Relaxed crystal structures

AcZr5Ga3 (P6/mmm), relaxed in r2SCAN:
{"group": "P6/mmm", "cell": {"a": 10.823, "c": 3.954}, "sites": [["Ac", "2c", "1/3", "2/3", 0], ["Zr", "1b", 0, 0, 0.5], ["Zr", "3f", 0.5, 0, 0], ["Zr", "6m", 0.1929, 0.3858, 0.5], ["Ga", "6j", 0.2281, 0, 0]]}

AcZr5Ga3 (Immm), relaxed in r2SCAN:
{"group": "Immm", "cell": {"a": 4.409, "b": 4.003, "c": 46.431}, "sites": [["Zr", "2b", 0, 0.5, 0.5], ["Zr", "2d", 0.5, 0, 0.5], ["Ga", "4i", 0, 0, 0.0462], ["Zr", "4i", 0, 0, 0.4479], ["Ga", "4j", 0.5, 0, 0.1022], ["Zr", "4j", 0.5, 0, 0.4029], ["Zr", "4i", 0, 0, 0.1501], ["Zr", "4i", 0, 0, 0.3542], ["Ga", "4j", 0.5, 0, 0.1919], ["Ac", "4j", 0.5, 0, 0.2804]]}

AcZr5Ga3 (Pbcm), relaxed in r2SCAN:
{"group": "Pbcm", "cell": {"a": 31.011, "b": 9.653, "c": 5.414}, "sites": [["Ac", "4d", 0.0108, 0.1295, 0.25], ["Ac", "4d", 0.1015, 0.856, 0.25], ["Zr", "4d", 0.1218, 0.1665, 0.25], ["Zr", "4d", 0.1698, 0.4945, 0.25], ["Zr", "4d", 0.2246, 1.0016, 0.25], ["Zr", "4d", 0.2703, 0.6518, 0.25], ["Zr", "4d", 0.2729, 0.3482, 0.25], ["Zr", "4d", 0.3193, 1.0001, 0.25], ["Zr", "4d", 0.3769, 0.5003, 0.25], ["Zr", "4d", 0.4234, 0.8464, 0.25], ["Zr", "4d", 0.4244, 0.1525, 0.25], ["Zr", "4d", 0.471, 0.5001, 0.25], ["Ga", "4c", 0.1974, 0.25, 0], ["Ga", "4c", 0.3487, 0.25, 0], ["Ga", "4c", 0.5004, 0.25, 0], ["Ga", "4c", 0.6531, 0.25, 0], ["Ga", "4c", 0.8065, 0.25, 0], ["Ga", "4d", 0.0802, 0.4315, 0.25]]}
